Relaxed structures: amorphous Si73H27 at 2.090 g/cm³

A learned potential made each cell by melting and quenching, and DFT then relaxed it at 0 K.

A cell of the glass, at a fixed density (H34Si91), relaxed in r2SCAN+rVV10:
125
Lattice="12.7194 0 0 0 12.7194 0 0 0 12.7194" pbc="T T T"
Si 6.439 0.698 0.141
H 1.089 4.662 0.243
Si 2.863 7.024 0.163
Si 8.73 9.795 0.215
H 7.274 10.153 0.164
H 0.388 2.634 0.26
Si 2.359 0.387 0.433
Si 4.513 12.03 0.569
H 12.182 5.456 0.734
H 10.977 2.645 0.76
Si 2.377 4.793 0.957
Si 3.277 2.537 1.066
Si 8.481 3.972 1.125
Si 6.234 4.602 1.275
H 3.654 9.579 1.447
H 6.235 8.925 1.608
Si 11.559 12.491 1.576
Si 9.43 5.962 1.859
Si 9.514 11.369 1.942
Si 7.825 0.392 2.101
Si 11.015 1.931 2.075
Si 11.692 5.315 2.124
Si 2.859 8.471 2.075
Si 1.135 12.059 2.205
Si 11.755 8.695 2.285
H 2.032 5.088 2.376
Si 1.032 9.786 2.707
Si 8.877 2.371 2.776
Si 4.771 11.482 2.875
Si 5.972 9.35 3.015
Si 12.268 3.365 3.288
Si 3.437 2.022 3.437
H 1.376 6.872 3.447
Si 12.6 6.891 3.469
Si 10.089 9.827 3.548
Si 6.147 4.67 3.586
Si 6.371 0.138 3.9
Si 8.224 5.832 3.929
Si 4.29 8.061 3.937
Si 2.799 12.445 3.902
H 3.187 5.325 4.055
Si 7.942 9.409 4.335
Si 5.584 2.397 4.361
Si 1.56 3.056 4.357
Si 8.976 3.775 4.717
Si 4.436 5.838 4.67
H 1.761 4.452 4.83
Si 0.871 9.658 5.051
Si 11.202 4.014 5.248
H 1.322 8.298 5.486
Si 7.509 11.449 5.456
Si 11.956 6.222 5.618
Si 8.385 7.505 5.641
Si 11.34 9.862 5.577
Si 3.998 9.412 5.82
Si 9.283 0.175 5.927
Si 2.415 11.114 5.946
H 0.54 6.149 6.348
H 11.594 3.108 6.368
Si 1.303 2.063 6.463
Si 5.654 2.998 6.622
Si 10.55 7.839 6.569
H 2.652 1.45 6.716
Si 7.95 3.634 6.796
H 2.879 4.353 6.836
H 5.752 6.777 6.843
Si 5.867 10.439 6.794
Si 11.056 11.822 6.814
Si 4.279 4.88 6.87
H 3.544 8.482 6.916
H 1.233 3.219 7.4
Si 7.052 7.107 7.508
Si 8.815 1.654 7.64
Si 12.531 0.743 7.691
H 12.471 4.723 8.01
H 10.11 5.018 8.177
H 8.82 10.299 8.248
Si 4.919 11.887 8.325
Si 5.186 1.48 8.365
H 0.945 8.678 8.375
Si 2.678 11.253 8.381
H 11.012 11.157 8.466
Si 8.116 5.295 8.566
Si 6.298 9.018 8.62
Si 10.854 2.017 8.733
Si 11.307 4.295 8.812
H 0.719 6.357 8.752
Si 10.759 8.008 8.954
Si 1.543 0.362 9.236
H 1.322 4.452 9.203
Si 4.359 5.584 9.156
Si 9.989 10.187 9.173
Si 0.34 7.673 9.313
Si 7.293 1.506 9.382
Si 3.259 1.976 9.62
Si 4.429 7.899 9.603
Si 2.626 4.238 9.862
H 7.98 7.973 10.051
Si 6.134 10.89 10.11
Si 7.637 3.682 10.164
Si 9.078 6.941 10.248
Si 2.845 9.582 10.207
H 1.026 2.661 10.693
H 3.642 1.498 10.996
Si 5.742 4.675 10.999
Si 7.591 12.531 10.959
Si 10.728 1.751 11.062
Si 11.325 4.804 11.093
Si 9.551 11.198 11.232
H 2.472 4.478 11.32
H 11.7 6.208 11.42
Si 1.304 8.15 11.421
H 1.286 10.93 11.445
Si 0.959 12.391 11.366
Si 12.62 2.956 11.619
Si 9.371 3.575 11.707
Si 4.578 10.239 11.729
H 10.983 8.215 11.846
Si 4.831 7.902 11.927
Si 11.396 12.468 11.953
Si 6.486 6.416 12.547
H 11.932 10.263 12.5
Si 5.323 2.89 12.691
Si 8.719 7.308 12.67
Si 12.093 8.783 12.668

A cell of the glass, at a fixed density (H34Si92), relaxed in r2SCAN+rVV10:
126
Lattice="12.7652 0 0 0 12.7652 0 0 0 12.7652" pbc="T T T"
Si 6.154 12.433 0.143
Si 1.093 12.634 0.161
Si 7.53 8.711 0.335
Si 2.733 1.475 0.415
Si 7.18 3.505 0.592
Si 9.325 4.451 0.7
Si 5.738 5.277 0.911
Si 5.838 10.243 0.896
Si 0.557 4.313 1.067
H 10.333 3.46 1.165
Si 11.793 0.006 1.274
Si 2.122 10.9 1.283
H 11.334 1.425 1.354
Si 4.613 0.735 1.558
Si 2.809 6.855 1.639
H 7.081 2.541 1.718
Si 12.071 8.005 1.793
Si 6.877 7.04 1.947
Si 2.192 3.01 2.018
Si 3.787 4.773 2.116
H 5.015 2.011 2.22
Si 0.71 6.242 2.291
Si 8.808 5.915 2.494
H 9.789 2.307 2.586
Si 0.563 9.767 2.695
Si 3.454 11.971 2.884
Si 4.853 10.196 3.085
Si 6.783 0.08 3.247
Si 9.784 10.316 3.154
Si 11.828 11.491 3.256
H 6.964 1.552 3.448
Si 3.565 8.288 3.375
H 11.022 4.134 3.514
H 8.486 4.894 3.545
Si 10.493 7.223 3.451
H 4.032 4.749 3.582
H 6.19 3.663 3.778
Si 8.972 12.439 3.753
Si 10.093 1.738 3.917
Si 5.542 7.13 3.921
Si 1.693 2.164 4.138
H 7.847 8.852 4.326
H 5.478 5.72 4.368
Si 11.348 5.235 4.478
Si 0.868 5.562 4.572
Si 1.667 9.138 4.71
Si 3.14 0.476 4.837
Si 12.272 1.748 4.805
H 4.467 1.18 4.876
H 9.307 2.534 4.899
Si 10.192 8.921 5.12
Si 6.384 3.612 5.248
Si 6.81 8.41 5.309
Si 5.375 10.179 5.399
Si 6.821 11.954 5.43
Si 12.171 12.291 5.45
H 7.045 2.329 5.585
Si 2.194 3.87 5.603
Si 8.887 10.804 5.587
H 7.268 4.717 5.703
H 10.565 5.007 5.727
H 12.046 2.707 5.93
Si 0.775 7.389 5.96
H 4.22 7.166 6.271
Si 1.029 10.839 6.354
Si 4.406 3.576 6.5
Si 10.215 12.274 6.778
Si 11.632 8.342 6.903
H 8.829 2.521 7.005
Si 2.709 12.233 6.959
H 12.438 4.748 7.355
H 8.865 4.976 7.39
Si 0.897 3.9 7.538
Si 7.081 7.755 7.466
Si 4.215 10.544 7.466
Si 6.735 0.172 7.551
Si 4.853 7.14 7.641
Si 8.85 1.202 7.689
H 11.768 1.349 7.893
Si 5.111 1.829 7.985
Si 1.679 7.208 8.102
Si 8.626 6.218 8.173
Si 4.493 4.984 8.342
Si 12.609 9.996 8.26
Si 0.196 1.966 8.542
H 6.171 2.738 8.549
Si 3.4 8.664 8.649
Si 10.415 7.536 8.736
Si 10.674 11.204 8.781
H 0.474 7.503 8.919
Si 1.812 0.369 8.964
Si 2.26 5.112 8.972
Si 5.897 11.228 8.992
H 9.277 1.452 9.089
Si 7.134 9.267 9.263
Si 9.4 9.47 9.726
Si 3.771 1.2 9.859
H 12.49 2.5 9.858
Si 5.894 4.691 10.155
Si 7.874 5.896 10.314
H 12.723 5.996 10.365
H 9.9 3.723 10.494
H 10.896 1.223 10.559
Si 0.512 9.649 10.607
Si 11.188 12.527 10.612
H 8.11 0.006 10.714
Si 11.401 6.596 10.662
Si 0.672 11.989 10.737
H 6.432 1.646 10.763
Si 2.696 8.789 10.902
Si 4.776 12.061 10.966
Si 6.742 7.816 11.098
Si 2.042 4.661 11.282
Si 9.81 4.996 11.277
Si 3.574 2.821 11.528
Si 5.937 2.843 11.508
Si 5.067 6.272 11.647
Si 12.641 3.678 11.767
H 0.438 2.289 12.056
Si 2.847 6.757 12.051
Si 9.646 9.529 12.138
Si 8.304 0.248 12.182
Si 11.701 8.394 12.161
H 8.683 1.683 12.344
Si 3.786 10.29 12.359
Si 10.207 11.759 12.594

A cell of the glass, at a fixed density (H34Si92), relaxed in r2SCAN+rVV10:
126
Lattice="12.7652 0 0 0 12.7652 0 0 0 12.7652" pbc="T T T"
Si 0.762 4.373 0.095
Si 8.33 7.534 0.213
Si 7.756 3.42 0.35
H 1.039 5.827 0.27
Si 6.959 11.095 0.327
Si 3.442 10.058 0.422
Si 4.134 4.105 0.563
Si 11.431 1.481 0.743
Si 10.061 3.427 0.772
Si 7.111 5.662 0.768
H 10.265 10.826 0.803
Si 4.438 7.985 1.015
Si 6.617 8.885 1.149
Si 12.232 8.125 1.203
H 10.94 0.208 1.3
Si 12.598 10.414 1.257
H 12.743 1.766 1.383
Si 5.802 2.652 1.403
H 0.801 3.775 1.454
Si 4.704 0.641 1.804
H 3.343 4.41 1.802
Si 9.909 8.371 1.781
Si 1.958 10.674 2.096
H 11.621 11.156 2.104
H 9.181 0.89 2.317
H 12.101 5.104 2.403
H 4.327 10.795 2.409
Si 6.533 12.084 2.361
Si 10.656 4.747 2.535
H 2.186 12.083 2.536
H 3.852 0.928 2.999
Si 6.227 5.803 3.037
Si 4.126 6.854 3.062
Si 0.605 7.4 3.131
Si 9.378 10.321 3.124
Si 8.602 12.584 3.171
Si 9.64 6.632 3.326
Si 7.179 9.545 3.398
Si 6.084 3.545 3.475
H 10.797 1.879 3.668
Si 5.053 10.605 3.727
H 2.008 4.475 3.818
Si 2.149 5.941 4.049
Si 1.717 9.311 3.96
H 12.724 11.975 3.961
Si 10.321 3.199 4.183
Si 11.479 7.421 4.437
Si 3.964 8.635 4.476
Si 8.047 3.078 4.632
H 3.234 2.508 4.72
Si 7.769 6.444 4.685
Si 10.816 9.605 4.826
Si 0.072 10.777 4.849
Si 4.638 2.784 5.132
H 0.326 3.685 5.079
Si 7.929 0.85 5.15
H 3.012 12.352 5.211
Si 7.318 8.549 5.532
Si 4.402 11.905 5.529
H 10.922 0.785 5.732
Si 11.799 3.879 5.812
H 4.408 5.727 5.87
Si 5.769 0.925 5.988
Si 7.445 4.693 6.244
Si 11.809 6.147 6.295
Si 1.426 6.169 6.428
Si 5.17 8.266 6.445
Si 5.082 4.574 6.543
Si 9.683 0.672 6.567
Si 9.328 9.231 6.59
H 1.27 0.058 6.797
Si 0.635 11.486 6.931
H 1.865 4.851 6.986
H 2.736 1.754 7.079
Si 4.34 10.256 7.148
Si 9.559 11.347 7.517
Si 10.353 7.378 7.714
Si 2.128 9.959 7.772
Si 11.963 2.971 7.936
H 0.19 1.865 7.996
Si 6.134 6.894 8.108
Si 1.509 7.767 8.182
Si 5.639 1.334 8.261
Si 9.774 2.312 8.266
Si 8.377 4.221 8.319
Si 11.661 11.396 8.432
Si 3.322 1.655 8.45
H 12.374 4.071 8.853
Si 4.841 4.794 8.925
H 0.823 0.1 9.014
H 1.674 4.331 9.068
H 11.544 12.701 9.147
Si 12.121 7.743 9.194
Si 9.133 6.227 9.348
Si 5.055 10.467 9.311
Si 6.536 3.219 9.352
Si 8.553 11.863 9.486
Si 6.322 12.301 9.542
Si 2.895 3.655 9.574
Si 2.121 0.153 9.72
Si 2.832 10.746 9.848
Si 6.044 8.464 9.858
Si 11.551 9.805 10.15
Si 9.313 1.204 10.266
H 12.497 1.322 10.326
Si 2.351 7.383 10.332
Si 4.594 6.75 10.365
Si 11.086 6.07 10.642
Si 8.141 7.98 10.679
Si 9.315 9.999 10.656
H 1.609 6.212 10.883
H 1.828 0.809 10.998
Si 11.395 1.779 11.203
Si 7.319 2.075 11.28
H 0.425 12.141 11.433
Si 2.006 9.413 11.504
Si 5.997 0.042 11.744
Si 11.477 4.057 11.747
Si 0.095 10.73 11.776
Si 2.566 3.302 11.86
Si 10.895 7.884 12.118
H 2.43 1.87 12.265
H 9.443 12.624 12.288
Si 5.05 6.086 12.53
Si 9.205 11.193 12.618
Si 3.825 12.408 12.67

A cell of the glass, at a fixed density (H34Si92), relaxed in r2SCAN+rVV10:
126
Lattice="12.7652 0 0 0 12.7652 0 0 0 12.7652" pbc="T T T"
Si 2.319 5.565 0.078
Si 7.782 10.655 0.215
Si 11.92 1.541 0.339
Si 5.417 10.379 0.37
H 0.596 1.199 0.575
Si 11.271 8.819 0.597
H 0.207 3.431 0.791
Si 10.287 5.793 0.924
H 1.676 9.588 0.927
Si 1.264 11.035 0.873
Si 11.71 11.044 1.02
Si 5.343 3.797 1.286
Si 3.258 7.297 1.283
Si 6.878 2.009 1.478
Si 0.821 4.551 1.555
Si 8.542 7.121 1.633
Si 3.807 0.564 1.671
Si 6.503 5.89 1.729
Si 8.928 2.877 2.066
Si 10.798 1.533 2.413
Si 8.633 10.834 2.365
Si 3.804 2.72 2.64
Si 11.822 5.614 2.601
Si 12.197 7.909 2.639
Si 5.859 0.41 2.738
Si 5.106 7.488 2.673
Si 5.099 9.842 2.664
Si 10.601 11.988 2.833
Si 2.222 12.086 2.93
Si 1.772 7.988 2.964
H 8.865 3.922 3.135
Si 9.095 8.706 3.198
Si 1.733 3.363 3.275
H 0.974 2.089 3.383
H 0.923 12.668 3.393
H 11.579 2.183 3.504
Si 2.875 9.945 3.578
Si 6.753 11.24 3.563
H 11.474 5 3.915
Si 6.395 5.284 4.186
Si 4.865 1.659 4.383
Si 11.716 8.775 4.763
Si 4.748 6.873 4.882
Si 11.228 11.062 4.882
Si 2.415 6.713 4.992
H 2.904 9.838 5.069
Si 3.465 12.721 5.087
H 9.428 5.679 5.192
Si 7.946 8.526 5.176
Si 6.312 3.204 5.276
Si 1.726 4.514 5.267
Si 8.07 6.245 5.45
H 0.282 8.707 5.471
H 12.428 11.733 5.462
H 10.879 0.695 5.593
H 0.804 1.396 5.594
H 10.833 7.905 5.591
Si 6.986 11.976 5.736
H 0.318 4.545 5.785
Si 5.694 8.881 5.811
H 10.088 11.252 5.814
Si 7.731 1.445 5.913
H 8.79 9.127 6.236
Si 4.836 11.14 6.19
H 10.507 2.914 6.347
Si 2.003 1.117 6.451
Si 10.007 1.517 6.462
H 7.991 11.216 6.542
H 1.564 10.491 6.736
Si 2.857 3.239 6.87
Si 5.12 3.523 7.254
Si 2.116 7.195 7.316
H 10.458 4.839 7.356
H 9.966 10.167 7.448
H 1.448 8.498 7.563
Si 7.625 6.184 7.746
Si 6.607 1.852 7.959
H 12.382 0.826 8.116
Si 1.051 10.765 8.106
Si 5.647 8.948 8.157
Si 0.984 0.295 8.348
H 11.82 8.019 8.314
H 12.472 10.146 8.265
Si 9.405 4.862 8.409
Si 4.112 7.264 8.537
Si 4.604 10.98 8.526
Si 5.547 5.409 8.565
H 12.482 5.363 8.589
Si 9.738 0.951 8.719
Si 9.401 9.824 8.779
Si 1.111 5.779 8.947
Si 7.701 8.256 8.853
Si 2.104 3.656 9.011
H 0.799 2.923 9.133
Si 8.437 2.855 9.104
Si 6.178 12.59 9.112
H 10.972 0.889 9.528
Si 8.447 11.903 9.464
Si 11.012 8.25 9.554
Si 2.651 10.277 9.737
Si 10.017 6.199 10.214
H 11.111 2.821 10.267
Si 1.587 0.859 10.543
Si 3.128 8.093 10.472
Si 3.355 2.386 10.624
H 11.638 12.023 10.819
Si 5.242 0.904 10.928
Si 5.724 4.881 10.854
H 0.368 1.568 11.017
Si 8.159 7.417 10.972
Si 1.161 6.766 11.112
H 0.367 9.91 11.064
Si 7.655 3.549 11.173
Si 12.468 8.604 11.351
Si 2.155 11.644 11.575
Si 11.307 3.256 11.674
Si 8.643 12.406 11.716
Si 11.654 5.566 11.755
Si 7.189 1.467 12.047
Si 3.965 4.026 12.136
Si 6.255 6.744 12.131
Si 10.965 12.425 12.092
Si 4.532 8.353 12.322
Si 4.2 12.262 12.418
Si 9.335 3.895 12.739
Si 8.969 8.675 12.714

A cell of the glass, at a fixed density (H34Si92), relaxed in r2SCAN+rVV10:
126
Lattice="12.7652 0 0 0 12.7652 0 0 0 12.7652" pbc="T T T"
H 11.767 0.388 0.062
H 2.05 10.788 0.361
Si 10.473 12.462 0.382
Si 12.282 5.108 0.487
Si 11.597 2.985 0.614
Si 7.796 1.769 0.689
Si 6.809 7.014 0.706
Si 12.43 9.038 0.653
Si 9.091 6.315 0.808
H 0.888 0.345 1.022
Si 5.334 5.249 1.137
Si 7.54 10.113 1.115
H 7.357 11.607 1.135
Si 1.483 7.913 1.54
Si 5.7 8.852 1.685
Si 11.161 10.664 1.691
Si 6.359 3.276 1.823
Si 4.264 2.324 1.902
Si 3.942 0.028 2.124
Si 9.355 0.887 2.144
Si 1.635 0.443 2.306
Si 0.405 6.088 2.421
H 2.305 8.772 2.432
Si 10.594 2.863 2.681
Si 9.22 9.942 2.732
H 11.902 11.446 2.725
Si 9.682 5.072 2.787
Si 2.273 2.557 3.089
Si 4.851 5.88 3.363
Si 8.755 12.021 3.72
Si 11.307 6.559 3.754
Si 4.962 8.173 3.767
Si 1.155 4.413 3.87
H 0.987 10.468 3.863
Si 6.409 4.176 3.973
H 3.54 8.525 4.032
H 4.617 10.375 3.976
Si 1.014 11.933 4.14
Si 4.615 11.853 4.116
Si 9.955 8.407 4.338
Si 11.939 3.147 4.581
Si 8.407 5.056 4.728
H 9.763 12.216 4.822
H 12.504 12.355 4.775
H 8.283 2.189 4.945
Si 3.237 5.157 4.915
Si 6.738 12.319 4.882
H 12.416 1.85 5.144
Si 2.957 2.003 5.308
H 0.79 8.137 5.439
Si 4.776 3.429 5.461
Si 8.246 7.245 5.501
Si 2.837 12.453 5.511
Si 6.285 8.487 5.632
H 12.037 10.5 5.853
Si 7.515 1.433 5.987
Si 10.314 4.197 6.004
H 2.545 9.622 6.033
Si 11.705 6.066 6.055
Si 10.863 9.625 6.116
Si 6.936 10.612 6.444
Si 1.806 8.427 6.509
Si 2.927 6.436 6.818
H 12.32 0.388 7.108
Si 1.63 2.913 7.099
Si 0.825 5.133 7.055
H 10.426 0.992 7.192
Si 6.218 2.976 7.203
Si 9.125 10.772 7.165
Si 9.094 0.348 7.32
Si 5.531 7.324 7.524
Si 11.4 7.865 7.55
H 3.882 9.811 7.541
Si 7.819 6.807 7.794
Si 2.38 12.201 7.772
Si 0.619 0.991 7.955
H 1.88 10.86 8.153
Si 9.887 3.905 8.293
Si 7.646 4.488 8.281
H 0.295 5.207 8.472
Si 0.685 8.437 8.572
Si 4.761 9.234 8.608
H 9.047 10.24 8.567
Si 6.077 11.176 8.603
H 8.576 0.646 8.686
H 11.379 10.825 8.683
Si 4.901 2.178 8.908
Si 4.335 12.714 8.879
H 9.877 2.405 8.998
Si 2.975 3.478 8.991
Si 3.257 5.817 9.023
Si 9.712 7.378 9.045
H 0.545 9.771 9.197
H 3.83 9.019 9.758
Si 12.605 1.754 10.033
H 0.085 3.221 9.983
Si 10.479 5.401 10.001
Si 11.171 10.73 10.153
Si 1.544 6.993 10.254
H 4.022 12.525 10.331
Si 10.308 1.67 10.43
Si 5.18 6.063 10.363
Si 6.881 4.467 10.492
Si 7.456 11.588 10.524
H 2.423 10.719 10.742
H 12.467 11.028 10.815
Si 9.932 8.827 10.852
Si 9.645 12.281 10.886
Si 5.823 2.434 11.003
H 0.586 1.157 11.177
Si 12.355 6.069 11.201
Si 2.515 3.54 11.31
Si 6.145 7.935 11.391
Si 8.847 4.989 11.641
Si 7.824 9.554 11.577
H 1.138 3.627 11.848
Si 6.548 0.419 11.954
H 0.201 9.602 12.149
Si 3.104 10.782 12.065
Si 9.524 2.89 12.229
Si 3.795 5.357 12.154
Si 3.907 2.103 12.366
Si 2.64 7.35 12.354
Si 10.914 7.518 12.538
Si 4.36 8.898 12.526
Si 4.373 12.599 12.632

A cell of the glass, at a fixed density (H34Si92), relaxed in r2SCAN+rVV10:
126
Lattice="12.7652 0 0 0 12.7652 0 0 0 12.7652" pbc="T T T"
Si 10.177 2.257 0.306
Si 8.084 6.229 0.359
Si 2.704 4.039 0.471
Si 4.921 3.335 0.575
Si 10.766 0.085 0.693
Si 5.135 1.009 0.716
Si 8.601 11.882 0.713
Si 7.674 8.463 0.754
Si 0.143 8.827 0.774
Si 3.328 12.209 0.836
Si 5.305 8.81 0.895
Si 0.978 2.742 1.271
Si 11.643 6.956 1.328
Si 2.624 6.15 1.527
H 10.25 7.49 1.465
Si 4.813 6.799 2.049
Si 1.975 0.777 2.184
Si 4.154 10.391 2.247
Si 5.864 4.676 2.307
Si 9.29 2.977 2.357
Si 8.245 5.06 2.42
Si 0.397 10.05 2.763
Si 11.273 0.255 2.979
Si 5.486 1.139 2.989
Si 7.964 8.939 2.983
Si 8.007 11.229 2.956
Si 0.269 3.703 3.252
Si 12.083 5.826 3.303
Si 1.488 6.848 3.467
Si 2.384 9.139 3.503
Si 5.725 11.652 3.532
Si 0.583 12.253 3.504
Si 7.644 1.833 3.561
H 6.621 8.62 3.559
Si 3.356 1.642 3.845
Si 11.096 2.424 3.81
H 8.268 0.528 3.95
Si 9.812 5.82 4.2
Si 11.431 9.569 4.24
Si 10.011 11.499 4.209
Si 4.575 4.599 4.268
Si 2.387 3.695 4.393
Si 4.723 6.914 4.375
Si 9.617 8.135 4.421
H 3.22 0.716 5.007
H 7.669 7.269 5.091
Si 2.704 6.997 5.409
Si 7.54 2.794 5.666
Si 6.397 7.589 5.772
H 9.268 8.611 5.803
Si 5.207 11.552 5.788
Si 2.102 9.236 5.909
Si 0.931 12.38 5.903
Si 10.95 1.784 6.065
Si 5.342 3.419 6.107
Si 8.807 4.687 6.067
H 12.468 5.944 6.215
H 4.521 2.186 6.258
H 7.691 5.635 6.267
Si 12.506 9.25 6.325
H 2.621 5.915 6.44
Si 10.152 12.347 6.377
Si 2.955 11.389 6.5
H 5.825 12.717 6.494
H 7.953 1.696 6.589
Si 1.693 3.554 6.594
Si 0.396 1.678 6.784
Si 5.914 9.58 6.778
H 10.282 2.778 6.94
H 11.985 8 6.944
H 6.319 6.76 7.005
H 8.907 12.253 7.195
Si 12.043 11.281 7.326
Si 0.311 5.251 7.396
H 2.772 3.345 7.609
Si 3.854 8.76 7.593
H 6.873 9.796 7.898
H 4.456 1.12 8.034
Si 5.001 4.733 8.002
Si 9.294 4.32 8.344
H 1.087 8.127 8.423
H 6.372 5.071 8.507
Si 3.781 6.638 8.503
H 8.212 7.302 8.706
H 7.181 1.905 8.83
Si 1.453 6.732 8.812
Si 3.197 10.815 8.792
H 9.487 1.266 8.863
Si 11.54 4.523 8.952
Si 0.373 1.2 9.058
Si 8.543 2.326 9.281
Si 4.259 1.332 9.505
H 6.043 8.132 9.509
Si 11.733 12.204 9.538
H 10.252 12.38 9.526
Si 8.537 6.156 9.612
Si 3.988 3.605 9.748
H 11.431 7.563 9.656
Si 2.319 0.114 9.782
H 6.214 9.909 9.976
Si 10.802 6.336 10.222
Si 0.088 3.111 10.306
Si 5.116 7.294 10.326
Si 5.085 10.824 10.258
Si 5.998 0.061 10.391
H 0.912 9.089 10.543
H 6.53 2.768 10.732
H 11.533 9.055 10.711
Si 2.155 9.909 10.656
Si 2.11 4.191 10.942
H 8.529 10.021 10.876
Si 1.173 6.294 11.066
Si 5.677 3.88 11.234
Si 6.797 5.866 11.19
Si 8.418 2.44 11.638
Si 4.004 8.793 11.716
Si 12.21 11.843 11.846
Si 1.808 11.885 11.84
Si 11.363 9.7 12.034
H 8.035 3.816 12.089
Si 11.913 5.707 12.159
Si 9.013 9.912 12.289
Si 7.126 0.594 12.351
Si 12.08 3.35 12.477
H 9.43 6.12 12.507
Si 2.065 7.722 12.653
